Relaxed structures from a DFT study of a neutral B atom on Ge's site in clean Ge(001)-2×1, strained by −3.0% in its plane

They can include metastable forms and reference structures, such as a clean host or a free molecule. Learned potentials proposed many of the starting structures, and made any amorphous part.

A slab (BGe111H16), relaxed in r2SCAN+rVV10 with the first 32 atoms held:
128
Lattice="10.975 0 0 0 10.975 0 0 0 32.5" pbc="T T F"
H 3.304 0.56 6
H 8.791 0.56 6
H 4.928 2.184 6
H 10.415 2.184 6
H 0.56 3.304 6
H 6.047 3.304 6
H 2.184 4.928 6
H 7.671 4.928 6
H 3.304 6.047 6
H 8.791 6.047 6
H 4.928 7.671 6
H 10.415 7.671 6
H 0.56 8.791 6
H 6.047 8.791 6
H 2.184 10.415 6
H 7.671 10.415 6
Ge 4.116 1.372 7.026
Ge 9.603 1.372 7.026
Ge 1.372 4.116 7.026
Ge 6.859 4.116 7.026
Ge 4.116 6.859 7.026
Ge 9.603 6.859 7.026
Ge 1.372 9.603 7.026
Ge 6.859 9.603 7.026
Ge 0 0 8.47
Ge 5.487 0 8.47
Ge 2.744 2.744 8.47
Ge 8.231 2.744 8.47
Ge 0 5.487 8.47
Ge 5.487 5.487 8.47
Ge 2.744 8.231 8.47
Ge 8.231 8.231 8.47
Ge 1.371 1.371 9.892
Ge 6.846 1.399 9.916
Ge 4.114 4.114 9.905
Ge 9.576 4.129 9.91
Ge 1.399 6.846 9.916
Ge 6.861 6.861 9.9
Ge 4.129 9.576 9.91
Ge 9.604 9.604 9.898
Ge 8.224 0.005 11.334
Ge 10.971 2.751 11.323
Ge 0.005 8.224 11.334
Ge 2.751 10.971 11.323
Ge 5.507 2.801 11.39
Ge 2.801 5.506 11.39
Ge 8.173 5.468 11.379
Ge 5.468 8.173 11.379
Ge 9.589 6.854 12.75
Ge 6.854 9.589 12.75
Ge 4.111 1.377 12.751
Ge 9.584 1.4 12.758
Ge 1.377 4.111 12.751
Ge 1.4 9.584 12.758
Ge 6.697 4.287 12.925
Ge 4.287 6.697 12.925
Ge 0.006 0.006 14.186
Ge 2.785 2.785 14.211
Ge 8.191 2.804 14.178
B 5.49 5.491 14.191
Ge 10.969 5.482 14.197
Ge 2.804 8.191 14.178
Ge 8.172 8.172 14.208
Ge 5.482 10.97 14.197
Ge 4.28 4.281 15.417
Ge 6.688 6.688 15.454
Ge 1.389 1.389 15.63
Ge 6.863 1.386 15.601
Ge 9.595 4.117 15.643
Ge 1.385 6.864 15.6
Ge 4.117 9.595 15.643
Ge 9.58 9.581 15.586
Ge 5.466 2.806 16.972
Ge 2.805 5.466 16.972
Ge 8.166 5.507 17.03
Ge 5.507 8.166 17.03
Ge 10.972 8.232 17.029
Ge 8.231 10.972 17.029
Ge 2.743 0.001 17.092
Ge 0.001 2.742 17.091
Ge 9.581 1.348 18.495
Ge 4.138 1.43 18.454
Ge 1.429 4.138 18.455
Ge 6.839 4.09 18.479
Ge 4.09 6.839 18.477
Ge 9.585 6.878 18.453
Ge 1.348 9.581 18.496
Ge 6.877 9.585 18.454
Ge 5.504 0.016 19.886
Ge 8.175 2.69 19.942
Ge 2.799 2.799 19.943
Ge 0.016 5.504 19.886
Ge 5.468 5.469 19.927
Ge 2.691 8.174 19.942
Ge 8.282 8.282 19.941
Ge 10.957 10.957 19.945
Ge 1.389 1.395 21.283
Ge 9.595 4.103 21.261
Ge 6.871 6.877 21.277
Ge 4.097 9.6 21.261
Ge 6.83 1.331 21.453
Ge 4.142 4.141 21.47
Ge 1.334 6.827 21.453
Ge 9.624 9.622 21.473
Ge 2.744 0.002 22.711
Ge 10.973 2.753 22.711
Ge 8.236 5.488 22.701
Ge 5.483 8.244 22.702
Ge 5.488 2.732 22.942
Ge 2.735 5.486 22.943
Ge -0.001 8.223 22.949
Ge 8.227 10.972 22.95
Ge 3.974 1.413 24.322
Ge 9.555 1.518 24.314
Ge 1.423 3.967 24.327
Ge 7.013 4.056 24.307
Ge 9.458 6.896 24.32
Ge 4.064 7.01 24.306
Ge 1.522 9.546 24.318
Ge 6.909 9.451 24.323
Ge 0.694 0.687 25.128
Ge 10.283 4.785 25.145
Ge 6.178 6.171 25.117
Ge 4.796 10.274 25.141
Ge 2.369 2.359 25.988
Ge 8.602 3.111 25.99
Ge 7.85 7.839 25.984
Ge 3.119 8.598 25.991

A slab (BGe111H16), relaxed in r2SCAN+rVV10 with the first 32 atoms held:
128
Lattice="10.975 0 0 0 10.975 0 0 0 32.5" pbc="T T F"
H 3.304 0.56 6
H 8.791 0.56 6
H 4.928 2.184 6
H 10.415 2.184 6
H 0.56 3.304 6
H 6.047 3.304 6
H 2.184 4.928 6
H 7.671 4.928 6
H 3.304 6.047 6
H 8.791 6.047 6
H 4.928 7.671 6
H 10.415 7.671 6
H 0.56 8.791 6
H 6.047 8.791 6
H 2.184 10.415 6
H 7.671 10.415 6
Ge 4.116 1.372 7.026
Ge 9.603 1.372 7.026
Ge 1.372 4.116 7.026
Ge 6.859 4.116 7.026
Ge 4.116 6.859 7.026
Ge 9.603 6.859 7.026
Ge 1.372 9.603 7.026
Ge 6.859 9.603 7.026
Ge 0 0 8.47
Ge 5.487 0 8.47
Ge 2.744 2.744 8.47
Ge 8.231 2.744 8.47
Ge 0 5.487 8.47
Ge 5.487 5.487 8.47
Ge 2.744 8.231 8.47
Ge 8.231 8.231 8.47
Ge 1.371 1.371 9.892
Ge 6.846 1.399 9.916
Ge 4.114 4.114 9.905
Ge 9.576 4.129 9.91
Ge 1.399 6.846 9.916
Ge 6.861 6.861 9.9
Ge 4.129 9.576 9.91
Ge 9.604 9.604 9.898
Ge 8.225 0.005 11.334
Ge 10.971 2.751 11.323
Ge 0.005 8.224 11.334
Ge 2.751 10.971 11.323
Ge 5.507 2.801 11.39
Ge 2.801 5.507 11.39
Ge 8.173 5.468 11.379
Ge 5.468 8.173 11.379
Ge 9.589 6.854 12.75
Ge 6.854 9.589 12.75
Ge 4.112 1.377 12.751
Ge 9.584 1.4 12.758
Ge 1.377 4.111 12.751
Ge 1.4 9.584 12.757
Ge 6.697 4.288 12.926
Ge 4.287 6.698 12.926
Ge 0.01 0.01 14.187
Ge 2.789 2.79 14.21
Ge 8.186 2.799 14.177
B 5.494 5.494 14.193
Ge 10.964 5.477 14.198
Ge 2.799 8.186 14.177
Ge 8.177 8.177 14.207
Ge 5.477 10.964 14.198
Ge 4.284 4.285 15.418
Ge 6.694 6.694 15.453
Ge 1.395 1.395 15.63
Ge 6.857 1.38 15.6
Ge 9.588 4.109 15.643
Ge 1.379 6.859 15.6
Ge 4.11 9.588 15.643
Ge 9.585 9.587 15.586
Ge 5.466 2.805 16.972
Ge 2.805 5.468 16.972
Ge 8.166 5.507 17.03
Ge 5.508 8.166 17.03
Ge 10.971 8.232 17.029
Ge 8.232 10.974 17.03
Ge 2.743 0.001 17.091
Ge 0.002 2.742 17.091
Ge 9.586 1.345 18.497
Ge 4.142 1.426 18.455
Ge 1.426 4.143 18.453
Ge 6.836 4.094 18.477
Ge 4.095 6.837 18.478
Ge 9.589 6.874 18.454
Ge 1.345 9.585 18.495
Ge 6.875 9.589 18.453
Ge 5.541 0.052 19.898
Ge 8.211 2.729 19.931
Ge 2.763 2.764 19.93
Ge 5.434 5.433 19.938
Ge 0.052 5.54 19.898
Ge 2.728 8.212 19.931
Ge 8.245 8.246 19.931
Ge 10.921 10.92 19.956
Ge 1.355 1.362 21.281
Ge 9.629 4.139 21.263
Ge 6.836 6.843 21.278
Ge 4.131 9.636 21.262
Ge 6.881 1.382 21.453
Ge 4.093 4.09 21.468
Ge 1.384 6.878 21.453
Ge 9.575 9.572 21.473
Ge 2.746 0.008 22.71
Ge 10.972 2.752 22.711
Ge 8.239 5.493 22.703
Ge 5.481 8.243 22.702
Ge 5.489 2.733 22.941
Ge 2.735 5.485 22.941
Ge 8.227 10.971 22.949
Ge 0.001 8.224 22.95
Ge 4.173 1.221 24.327
Ge 9.751 1.318 24.316
Ge 1.229 4.159 24.324
Ge 6.821 4.252 24.303
Ge 9.659 6.706 24.328
Ge 4.258 6.81 24.307
Ge 6.714 9.644 24.321
Ge 1.331 9.746 24.313
Ge 2.057 2.045 25.136
Ge 8.929 3.43 25.136
Ge 7.54 7.528 25.129
Ge 3.442 8.92 25.138
Ge 0.379 0.368 25.982
Ge 10.604 5.103 25.997
Ge 5.861 5.851 25.967
Ge 5.118 10.593 25.996
